Relaxed structures from a DFT study of the aqueous cleavage of the Si-Si bond of Si(SiH3)(OH)2-SiH3 (a cluster model of silicon) by water (helped by F⁻); 3 further explicit waters

They can include metastable forms and fragments. Learned potentials proposed many of the starting structures.

The reactants' complex (1 F, 16 H, 6 O and 3 Si atoms, charge -1, singlet), relaxed in B3LYP-D4 in a continuum of water:
26
pbc="F F F"
O -0.297 1.08 -1.84
Si 0.892 -0.046 -1.608
O 0.311 -1.574 -1.412
Si 2.228 0.586 0.245
Si 2.159 -0.062 -3.588
O -3.146 -1.012 0.172
F -0.897 -2.17 0.723
O -0.951 1.634 2.646
O -2.053 1.511 0.111
O -0.117 -0.947 2.852
H -0.631 0.701 2.755
H -0.154 -1.822 -0.548
H 3.465 1.264 -0.239
H 1.53 1.538 1.149
H 2.657 -0.589 1.055
H 3.317 -0.989 -3.459
H 2.696 1.295 -3.883
H 1.348 -0.502 -4.758
H -2.312 -1.506 0.417
H -3.761 -1.168 0.903
H -1.651 1.607 1.007
H -1.654 1.738 3.304
H -2.518 0.639 0.146
H -0.925 1.274 -1.083
H 0.845 -1.04 2.913
H -0.381 -1.438 2.02

The products' complex (1 F, 16 H, 6 O and 3 Si atoms, charge -1, singlet), relaxed in B3LYP-D4 in a continuum of water:
26
pbc="F F F"
O 1.567 0.474 -0.109
Si 0.21 1.389 0.055
O -1.026 0.528 0.709
Si 0.687 3.157 1.512
Si 0.139 -1.431 3.116
O 1.37 -2.066 -0.922
F -0.58 -1.884 -2.59
O -2.31 -1.284 -0.784
O -0.222 2.036 -1.398
O -0.085 0.448 -3.554
H 1.491 -0.483 -0.388
H -1.512 -0.143 0.152
H -0.45 4.116 1.579
H 1.889 3.91 1.063
H 0.948 2.663 2.891
H -1.224 -0.969 3.47
H 0.633 -2.321 4.2
H 1.058 -0.276 2.995
H 0.608 -2.046 -1.573
H 1.057 -2.608 -0.182
H -1.678 -1.528 -1.524
H -3.078 -0.888 -1.223
H 0.106 -2.201 1.851
H -0.153 1.462 -2.212
H -0.255 -0.48 -3.215
H 0.812 0.427 -3.919

An intermediate (1 F, 16 H, 6 O and 3 Si atoms, charge -1, singlet), relaxed in B3LYP-D4 in a continuum of water:
26
pbc="F F F"
O 0.811 1.008 0.021
Si 0.287 -0.528 -0.539
O -0.917 -1.399 0.312
Si 1.966 -1.538 0.939
Si 1.278 -1.455 -2.482
O -2.814 1.576 0.142
F -0.472 1.628 -3.432
O 0.492 1.717 2.649
O -1.873 0.263 2.402
O -1.021 0.273 -1.555
H 0.403 1.758 -0.442
H -1.779 -1.402 -0.136
H 1.943 -3.039 0.975
H 1.874 -1.142 2.386
H 3.388 -1.214 0.573
H 2.541 -0.722 -2.8
H 1.692 -2.864 -2.208
H 0.478 -1.486 -3.743
H -2.529 1.189 1.006
H -2.608 2.52 0.211
H 1.155 1.257 3.185
H 0.699 1.46 1.716
H -1.069 0.788 2.626
H -1.527 -0.44 1.81
H -0.711 1.028 -2.599
H -1.687 0.767 -1.016

An intermediate (1 F, 16 H, 6 O and 3 Si atoms, charge -1, singlet), relaxed in B3LYP-D4 in a continuum of water:
26
pbc="F F F"
O 0.127 -0.624 -1.687
Si 1.272 0.28 -0.878
O 0.441 1.043 0.31
Si 2.331 1.785 -2.325
Si -2.659 1.851 -0.03
O 0.175 0.152 2.871
F 1.668 -2.878 0.993
O 2.433 -0.677 -0.235
O -1.925 -1.727 -0.185
O -0.4 -2.27 1.93
H 0.409 -1.153 -2.45
H -0.531 1.37 0.148
H 1.332 2.737 -2.88
H 2.981 1.076 -3.461
H 3.371 2.567 -1.605
H -3.451 2.678 0.977
H -3.308 2.403 -1.295
H -3.523 0.586 0.069
H 1.023 0.168 3.34
H 0.361 0.538 1.979
H 2.173 -1.508 0.243
H 0.667 -2.609 1.444
H -1.227 -1.378 -0.786
H -2.496 -0.953 -0.018
H -1.024 -2.073 1.168
H -0.221 -1.385 2.364
